Relaxed structures from a DFT study of CH3CH2CH2C adsorbed on Si-terminated HfSi(210) (axes b < c < a)

They can include metastable forms and reference structures, such as a clean host or a free molecule. Learned potentials proposed many of the starting structures, and made any amorphous part.

A slab (C4H7Hf24Si24), relaxed in rev-vdW-DF2 with the first 20 atoms held:
59
Lattice="11.48 0 0 -4.7718 9.3161 0 0 0 25" pbc="T T F"
Si 0.788 1.233 6
Si 4.815 4.577 6
Si -1.598 5.891 6
Si 2.429 9.235 6
Hf 9.566 1.217 6.156
Hf 3.223 2.393 6.156
Hf 7.18 5.875 6.156
Hf 0.837 7.051 6.156
Hf 6.514 2.595 6.669
Hf 0.172 3.771 6.669
Hf 4.129 7.253 6.669
Hf -2.214 8.428 6.669
Si 4.923 0.411 6.825
Si 8.95 3.754 6.825
Si 2.537 5.069 6.825
Si 6.564 8.412 6.825
Si 2.329 3.303 8.543
Si 7.395 4.618 8.543
Si -0.057 7.961 8.543
Si 5.009 9.276 8.543
Hf 4.687 4.62 8.745
Hf 0.75 1.107 8.756
Hf -1.648 5.77 8.757
Hf 2.302 9.273 8.759
Hf 9.178 2.487 9.244
Hf 1.636 6.005 9.24
Hf 6.793 7.144 9.24
Hf 4.027 1.333 9.275
Si 0.078 3.758 9.334
Si 6.448 2.531 9.359
Si 4.063 7.185 9.353
Si -2.304 8.417 9.378
Hf 7.402 4.546 11.181
Hf -0.124 7.971 11.169
Hf 4.982 9.179 11.181
Si -0.193 2.085 11.264
Hf 2.261 3.291 11.252
Si 5.005 3.349 11.293
Si -2.512 6.728 11.361
Si 2.575 7.976 11.37
Hf 6.793 1.246 11.627
Hf -0.77 4.745 11.615
Hf 4.376 5.903 11.616
Hf 1.626 0.12 11.729
Si 6.659 7.194 12.045
Si 4.135 1.174 12.119
Si 9.055 2.561 12.068
Si 1.628 5.836 12.062
C 2.523 1.745 12.889
H -2.648 8.567 14.009
C 2.317 2.117 14.348
H 1.264 2.431 14.488
H 2.934 2.987 14.642
H -4.06 9.256 14.883
C -2.986 9.026 14.967
H 3.681 0.704 15.271
C 2.604 0.948 15.305
H -2.868 8.222 15.709
H 2.381 1.269 16.336

A slab (C4H7Hf24Si24), relaxed in rev-vdW-DF2 with the first 20 atoms held:
59
Lattice="11.48 0 0 -4.7718 9.3161 0 0 0 25" pbc="T T F"
Si 0.788 1.233 6
Si 4.815 4.577 6
Si -1.598 5.891 6
Si 2.429 9.235 6
Hf 9.566 1.217 6.156
Hf 3.223 2.393 6.156
Hf 7.18 5.875 6.156
Hf 0.837 7.051 6.156
Hf 6.514 2.595 6.669
Hf 0.172 3.771 6.669
Hf 4.129 7.253 6.669
Hf -2.214 8.428 6.669
Si 4.923 0.411 6.825
Si 8.95 3.754 6.825
Si 2.537 5.069 6.825
Si 6.564 8.412 6.825
Si 2.329 3.303 8.543
Si 7.395 4.618 8.543
Si -0.057 7.961 8.543
Si 5.009 9.276 8.543
Hf 2.299 9.278 8.748
Hf 0.736 1.111 8.757
Hf 4.687 4.615 8.759
Hf -1.634 5.763 8.752
Hf 4.022 1.348 9.241
Hf 6.789 7.147 9.238
Hf 9.186 2.494 9.257
Hf 1.642 5.99 9.255
Si -2.309 8.421 9.334
Si 6.451 2.526 9.353
Si 0.084 3.754 9.365
Si 4.06 7.188 9.36
Hf 2.258 3.305 11.168
Hf 7.363 4.521 11.184
Si -2.592 6.744 11.232
Hf 5.011 9.207 11.183
Hf -0.139 7.936 11.292
Si 2.613 8.004 11.288
Si -0.134 2.07 11.37
Si 4.957 3.315 11.368
Hf 1.612 0.09 11.614
Hf 6.764 1.249 11.621
Hf 4.409 5.901 11.624
Hf -0.778 4.765 11.695
Si 4.011 1.181 12.065
Si 9.042 2.541 12.077
Si 1.748 5.814 12.092
Si 6.665 7.222 12.062
C 0.141 6.44 12.858
H -1.072 4.847 13.841
C -0.456 5.811 14.084
H -2.199 7.08 14.214
H 0.32 5.395 14.752
H -0.191 8.489 14.818
C -1.417 6.696 14.891
H -1.929 6.073 15.645
C -0.686 7.851 15.566
H -1.382 8.478 16.142
H 0.087 7.481 16.259

A slab (C4H7Hf24Si24), relaxed in rev-vdW-DF2 with the first 20 atoms held:
59
Lattice="11.48 0 0 -4.7718 9.3161 0 0 0 25" pbc="T T F"
Si 0.788 1.233 6
Si 4.815 4.577 6
Si -1.598 5.891 6
Si 2.429 9.235 6
Hf 9.566 1.217 6.156
Hf 3.223 2.393 6.156
Hf 7.18 5.875 6.156
Hf 0.837 7.051 6.156
Hf 6.514 2.595 6.669
Hf 0.172 3.771 6.669
Hf 4.129 7.253 6.669
Hf -2.214 8.428 6.669
Si 4.923 0.411 6.825
Si 8.95 3.754 6.825
Si 2.537 5.069 6.825
Si 6.564 8.412 6.825
Si 2.329 3.303 8.543
Si 7.395 4.618 8.543
Si -0.057 7.961 8.543
Si 5.009 9.276 8.543
Hf 4.691 4.625 8.744
Hf 2.301 9.271 8.747
Hf 0.74 1.106 8.764
Hf -1.641 5.759 8.755
Hf 4.028 1.331 9.235
Hf 1.638 5.995 9.237
Si 6.449 2.529 9.343
Hf 9.176 2.482 9.254
Si 0.077 3.754 9.35
Hf 6.786 7.143 9.275
Si 4.061 7.191 9.365
Si -2.31 8.409 9.355
Hf 2.235 3.334 11.177
Hf -0.119 8.004 11.178
Hf 4.97 9.214 11.164
Si 4.931 3.272 11.255
Hf 7.348 4.561 11.3
Si -2.487 6.758 11.305
Si -0.14 2.081 11.356
Si 2.569 7.989 11.354
Hf 1.624 0.12 11.635
Hf 6.75 1.25 11.608
Hf -0.775 4.755 11.626
Hf 4.395 5.898 11.691
Si 9.058 2.526 12.05
Si 4.013 1.188 12.065
Si 1.614 5.844 12.065
Si 6.711 7.34 12.111
C 6.146 5.733 12.903
H 7.717 4.364 13.573
C 6.881 5.022 13.998
H 5.512 3.368 14.241
H 7.459 5.733 14.62
C 6.018 4.111 14.882
H 4.292 5.432 15.018
H 6.68 3.548 15.563
C 4.98 4.889 15.685
H 4.377 4.216 16.311
H 5.459 5.63 16.345

A slab (C4H7Hf24Si24), relaxed in rev-vdW-DF2 with the first 20 atoms held:
59
Lattice="11.48 0 0 -4.7718 9.3161 0 0 0 25" pbc="T T F"
Si 0.788 1.233 6
Si 4.815 4.577 6
Si -1.598 5.891 6
Si 2.429 9.235 6
Hf 9.566 1.217 6.156
Hf 3.223 2.393 6.156
Hf 7.18 5.875 6.156
Hf 0.837 7.051 6.156
Hf 6.514 2.595 6.669
Hf 0.172 3.771 6.669
Hf 4.129 7.253 6.669
Hf -2.214 8.428 6.669
Si 4.923 0.411 6.825
Si 8.95 3.754 6.825
Si 2.537 5.069 6.825
Si 6.564 8.412 6.825
Si 2.329 3.303 8.543
Si 7.395 4.618 8.543
Si -0.057 7.961 8.543
Si 5.009 9.276 8.543
Hf 4.69 4.633 8.744
Hf 2.299 9.274 8.748
Hf 0.738 1.111 8.768
Hf -1.645 5.764 8.753
Hf 4.028 1.333 9.229
Si 6.451 2.528 9.338
Hf 9.182 2.475 9.252
Hf 1.652 6 9.251
Hf 6.783 7.144 9.261
Si 0.077 3.761 9.351
Si 4.06 7.199 9.366
Si -2.314 8.414 9.359
Hf 2.225 3.334 11.181
Si 4.922 3.272 11.223
Hf -0.118 8.007 11.18
Hf 4.964 9.22 11.172
Hf 7.332 4.568 11.297
Si -2.485 6.759 11.292
Si -0.156 2.087 11.369
Si 2.562 7.998 11.37
Hf 1.618 0.13 11.632
Hf 6.753 1.258 11.611
Hf -0.776 4.76 11.629
Hf 4.379 5.91 11.685
Si 4.011 1.194 12.059
Si 9.038 2.565 12.077
Si 1.603 5.854 12.072
Si 6.703 7.334 12.093
C 6.272 5.662 12.858
H 4.264 5.639 13.828
H 5.443 3.383 14.136
C 5.406 5.539 14.076
H 5.532 6.394 14.765
C 5.509 4.219 14.851
H 6.519 4.174 15.292
H 3.429 4.073 15.476
C 4.435 4.078 15.925
H 4.555 3.139 16.484
H 4.476 4.907 16.648

A slab (C4H7Hf24Si24), relaxed in rev-vdW-DF2 with the first 20 atoms held:
59
Lattice="11.48 0 0 -4.7718 9.3161 0 0 0 25" pbc="T T F"
Si 0.788 1.233 6
Si 4.815 4.577 6
Si -1.598 5.891 6
Si 2.429 9.235 6
Hf 9.566 1.217 6.156
Hf 3.223 2.393 6.156
Hf 7.18 5.875 6.156
Hf 0.837 7.051 6.156
Hf 6.514 2.595 6.669
Hf 0.172 3.771 6.669
Hf 4.129 7.253 6.669
Hf -2.214 8.428 6.669
Si 4.923 0.411 6.825
Si 8.95 3.754 6.825
Si 2.537 5.069 6.825
Si 6.564 8.412 6.825
Si 2.329 3.303 8.543
Si 7.395 4.618 8.543
Si -0.057 7.961 8.543
Si 5.009 9.276 8.543
Hf 4.683 4.623 8.746
Hf 0.747 1.108 8.752
Hf -1.646 5.766 8.756
Hf 2.299 9.277 8.758
Hf 9.173 2.49 9.247
Hf 1.637 5.997 9.244
Hf 6.788 7.141 9.241
Hf 4.025 1.335 9.267
Si 0.08 3.756 9.341
Si 6.443 2.534 9.357
Si 4.06 7.186 9.353
Si -2.307 8.412 9.361
Hf 7.393 4.548 11.182
Hf -0.128 7.971 11.159
Hf 4.983 9.184 11.183
Si -0.2 2.091 11.268
Hf 2.25 3.297 11.294
Si 4.997 3.345 11.302
Si -2.521 6.736 11.353
Si 2.577 7.987 11.362
Hf 6.792 1.253 11.626
Hf -0.782 4.751 11.615
Hf 4.374 5.908 11.618
Hf 1.612 0.121 11.694
Si 1.603 5.881 12.043
Si 4.141 1.157 12.113
Si 9.048 2.568 12.071
Si 6.656 7.207 12.064
C 2.506 1.634 12.905
H 2.251 3.722 13.518
C 2.333 2.669 13.97
H 1.354 2.549 14.47
H 4.404 2.99 14.486
C 3.457 2.775 15.012
H 3.844 0.64 15.213
H 3.251 3.638 15.667
C 3.594 1.504 15.847
H 2.655 1.274 16.372
H 4.386 1.612 16.602
